Relaxed crystal structures

Li5AlO4 (Ccc2), relaxed in r2SCAN:
{"group": "Ccc2", "cell": {"a": 12.711, "b": 12.921, "c": 8.946}, "sites": [["Al", "4a", 0, 0, 0.25], ["Al", "4c", 0.25, 0.25, 0.5058], ["Al", "8d", 0.3742, 0.1205, 0.0002], ["Li", "4b", 0, 0.5, 0.2466], ["Li", "4c", 0.25, 0.25, 0.2122], ["Li", "8d", 0.1044, 0.8952, 0.9844], ["Li", "8d", 0.1512, 0.8635, 0.2608], ["Li", "8d", 0.1282, 0.8779, 0.5213], ["Li", "8d", 0.3835, 0.1291, 0.2951], ["Li", "8d", 0.3645, 0.1237, 0.7162], ["Li", "8d", 0.2543, 0.9774, 0.0195], ["Li", "8d", 0.011, 0.7494, 0.9829], ["Li", "8d", 0.2379, 0.0258, 0.265], ["Li", "8d", 0.0042, 0.762, 0.2329], ["O", "8d", 0.1194, 0.9953, 0.1424], ["O", "8d", 0.0132, 0.8828, 0.3597], ["O", "8d", 0.368, 0.2589, 0.6099], ["O", "8d", 0.2487, 0.1397, 0.3909], ["O", "8d", 0.4761, 0.1337, 0.8636], ["O", "8d", 0.2596, 0.0973, 0.8926], ["O", "8d", 0.3677, 0.0212, 0.1396], ["O", "8d", 0.3856, 0.2346, 0.1101]]}

Li6Al2GeO8 (P-1), relaxed in r2SCAN:
{"group": "P-1", "cell": {"a": 10.676, "b": 6.296, "c": 5.086, "alpha": 90.96, "beta": 90.8, "gamma": 90.5}, "sites": [["Ge", "2i", 0.4112, 0.2401, 0.3273], ["Al", "2i", 0.0845, 0.7478, 0.8377], ["Al", "2i", 0.1636, 0.5012, 0.3362], ["Li", "2i", 0.1718, 0.9698, 0.3656], ["Li", "2i", 0.3383, 0.4941, 0.808], ["Li", "2i", 0.3416, 0.9744, 0.7924], ["Li", "2i", 0.4259, 0.7539, 0.177], ["Li", "2i", 0.061, 0.2319, 0.6534], ["Li", "2i", 0.2045, 0.1806, 1.0005], ["O", "2i", 0.3273, 0.0204, 0.1936], ["O", "2i", 0.3152, 0.4604, 0.2088], ["O", "2i", 0.5604, 0.2679, 0.2042], ["O", "2i", 0.4073, 0.2397, 0.6704], ["O", "2i", 0.1569, 0.5232, 0.6819], ["O", "2i", 0.1514, 0.9847, 0.7353], ["O", "2i", 0.0781, 0.2633, 0.2591], ["O", "2i", 0.0967, 0.721, 0.1845]]}

Li6Al2TiO8 (P-1), relaxed in r2SCAN:
{"group": "P-1", "cell": {"a": 10.788, "b": 6.329, "c": 5.089, "alpha": 91.42, "beta": 90.68, "gamma": 91.53}, "sites": [["Ti", "2i", 0.4118, 0.2486, 0.3279], ["Al", "2i", 0.0833, 0.752, 0.8367], ["Al", "2i", 0.1607, 0.5072, 0.3314], ["Li", "2i", 0.1691, 0.9695, 0.3682], ["Li", "2i", 0.3312, 0.5001, 0.8082], ["Li", "2i", 0.3384, 0.9783, 0.79], ["Li", "2i", 0.4212, 0.7556, 0.1746], ["Li", "2i", 0.0641, 0.2375, 0.656], ["Li", "2i", 0.2042, 0.1795, 0.0106], ["O", "2i", 0.3257, 0.0185, 0.2013], ["O", "2i", 0.3101, 0.4694, 0.2042], ["O", "2i", 0.5663, 0.2612, 0.2109], ["O", "2i", 0.4089, 0.2469, 0.6802], ["O", "2i", 0.155, 0.5313, 0.6774], ["O", "2i", 0.151, 0.9897, 0.7382], ["O", "2i", 0.0776, 0.264, 0.2606], ["O", "2i", 0.0926, 0.7228, 0.1831]]}

Li7Al3O8 (P-1), relaxed in r2SCAN:
{"group": "P-1", "cell": {"a": 10.605, "b": 6.338, "c": 5.04, "alpha": 90.31, "beta": 89.58, "gamma": 91}, "sites": [["Al", "2i", 0.4148, 0.2509, 0.371], ["Al", "2i", 0.0837, 0.7523, 0.8267], ["Al", "2i", 0.1633, 0.4959, 0.3206], ["Li", "2i", 0.1596, 0.9875, 0.3369], ["Li", "2i", 0.3229, 0.5112, 0.7726], ["Li", "2i", 0.3321, 0.9395, 0.6366], ["Li", "2i", 0.3962, 0.748, 0.2016], ["Li", "2i", 0.0692, 0.2411, 0.6893], ["Li", "2i", 0.2641, 0.1582, 0.9628], ["Li", "1d", 0.5, 0, 0], ["Li", "1e", 0.5, 0.5, 0], ["O", "2i", 0.3396, 0.018, 0.2596], ["O", "2i", 0.3239, 0.4627, 0.2282], ["O", "2i", 0.562, 0.2637, 0.2083], ["O", "2i", 0.4132, 0.2504, 0.7193], ["O", "2i", 0.1537, 0.5281, 0.6697], ["O", "2i", 0.158, 0.9856, 0.7274], ["O", "2i", 0.0795, 0.2589, 0.2546], ["O", "2i", 0.0988, 0.7189, 0.1741]]}
